Relaxed structures from a DFT study of atomic P adsorbed on Ir(211)

They can include metastable forms and reference structures, such as a clean host or a free molecule. Learned potentials proposed many of the starting structures, and made any amorphous part.

A slab (Ir72P), relaxed in rev-vdW-DF2 with the first 36 atoms held:
73
Lattice="10.5678 0 0 -2.1136 10.3543 0 0 0 22.5" pbc="T T F"
Ir 9.511 0.863 6
Ir 7.397 2.589 6
Ir 5.284 4.314 6
Ir 3.17 6.04 6
Ir 1.057 7.766 6
Ir -1.057 9.492 6
Ir 3.523 0 6.788
Ir 1.409 1.726 6.788
Ir -0.705 3.451 6.788
Ir 7.75 5.177 6.788
Ir 5.636 6.903 6.788
Ir 3.523 8.629 6.788
Ir 5.988 0.863 7.575
Ir 3.875 2.589 7.575
Ir 1.761 4.314 7.575
Ir -0.352 6.04 7.575
Ir 8.102 7.766 7.575
Ir 5.988 9.492 7.575
Ir 0 0 8.363
Ir 8.454 1.726 8.363
Ir 6.341 3.451 8.363
Ir 4.227 5.177 8.363
Ir 2.114 6.903 8.363
Ir 0 8.629 8.363
Ir 2.466 0.863 9.151
Ir 0.352 2.589 9.151
Ir 8.806 4.314 9.151
Ir 6.693 6.04 9.151
Ir 4.579 7.766 9.151
Ir 2.466 9.492 9.151
Ir 7.045 0 9.938
Ir 4.932 1.726 9.938
Ir 2.818 3.451 9.938
Ir 0.705 5.177 9.938
Ir -1.409 6.903 9.938
Ir 7.045 8.629 9.938
Ir 9.498 0.847 10.713
Ir 7.376 2.577 10.703
Ir 5.266 4.298 10.715
Ir 3.152 6.017 10.72
Ir 1.045 7.745 10.715
Ir -1.063 9.468 10.703
Ir 7.728 5.16 11.449
Ir 1.397 10.33 11.449
Ir 1.381 1.692 11.465
Ir 9.836 3.418 11.465
Ir 5.613 6.877 11.462
Ir 3.502 8.6 11.462
Ir 5.986 9.489 12.235
Ir 6.001 0.866 12.259
Ir 3.883 2.596 12.254
Ir 1.758 4.311 12.264
Ir -0.347 6.05 12.254
Ir 8.103 7.778 12.259
Ir 6.346 3.45 13.135
Ir 4.232 5.18 13.146
Ir 2.115 6.908 13.146
Ir -0.002 8.633 13.135
Ir 0.032 0.009 13.16
Ir 8.457 1.758 13.16
Ir 2.491 0.852 13.782
Ir 0.372 2.613 13.819
Ir 8.791 4.337 13.782
Ir 6.679 6 13.775
Ir 4.57 7.754 13.786
Ir 2.43 9.469 13.775
Ir 4.882 1.651 14.499
Ir 2.791 3.384 14.504
Ir 0.644 5.137 14.504
Ir 9.096 6.839 14.499
Ir 7.004 8.554 14.525
Ir 4.866 10.299 14.525
P 9.233 0.522 15.084

A slab (Ir72P), relaxed in rev-vdW-DF2 with the first 36 atoms held:
73
Lattice="10.5678 0 0 -2.1136 10.3543 0 0 0 22.5" pbc="T T F"
Ir 9.511 0.863 6
Ir 7.397 2.589 6
Ir 5.284 4.314 6
Ir 3.17 6.04 6
Ir 1.057 7.766 6
Ir -1.057 9.492 6
Ir 3.523 0 6.788
Ir 1.409 1.726 6.788
Ir -0.705 3.451 6.788
Ir 7.75 5.177 6.788
Ir 5.636 6.903 6.788
Ir 3.523 8.629 6.788
Ir 5.988 0.863 7.575
Ir 3.875 2.589 7.575
Ir 1.761 4.314 7.575
Ir -0.352 6.04 7.575
Ir 8.102 7.766 7.575
Ir 5.988 9.492 7.575
Ir 0 0 8.363
Ir 8.454 1.726 8.363
Ir 6.341 3.451 8.363
Ir 4.227 5.177 8.363
Ir 2.114 6.903 8.363
Ir 0 8.629 8.363
Ir 2.466 0.863 9.151
Ir 0.352 2.589 9.151
Ir 8.806 4.314 9.151
Ir 6.693 6.04 9.151
Ir 4.579 7.766 9.151
Ir 2.466 9.492 9.151
Ir 7.045 0 9.938
Ir 4.932 1.726 9.938
Ir 2.818 3.451 9.938
Ir 0.705 5.177 9.938
Ir -1.409 6.903 9.938
Ir 7.045 8.629 9.938
Ir 9.5 0.849 10.721
Ir 7.386 2.57 10.718
Ir 5.269 4.296 10.72
Ir 3.158 6.025 10.719
Ir 1.042 7.748 10.72
Ir -1.073 9.476 10.718
Ir 1.39 1.702 11.454
Ir 9.844 3.428 11.454
Ir 7.728 5.154 11.45
Ir 5.614 6.887 11.471
Ir 3.511 8.604 11.471
Ir 1.39 10.328 11.45
Ir 5.994 0.855 12.248
Ir 8.093 7.77 12.248
Ir 3.881 2.594 12.257
Ir 1.765 4.319 12.255
Ir -0.348 6.047 12.257
Ir 5.999 9.504 12.258
Ir 10.561 0.004 13.148
Ir 8.459 1.72 13.148
Ir 6.343 3.445 13.139
Ir 4.23 5.178 13.149
Ir 2.114 6.906 13.149
Ir -0.006 8.63 13.139
Ir 2.456 0.855 13.777
Ir 0.346 2.581 13.778
Ir 8.8 4.303 13.776
Ir 6.704 5.994 13.765
Ir 4.536 7.713 13.849
Ir 2.418 9.493 13.765
Ir 4.869 1.663 14.498
Ir 2.761 3.382 14.499
Ir 0.648 5.108 14.499
Ir 9.11 6.829 14.498
Ir 6.961 0.026 14.564
Ir 7.087 8.551 14.564
P 5.241 8.577 15.917
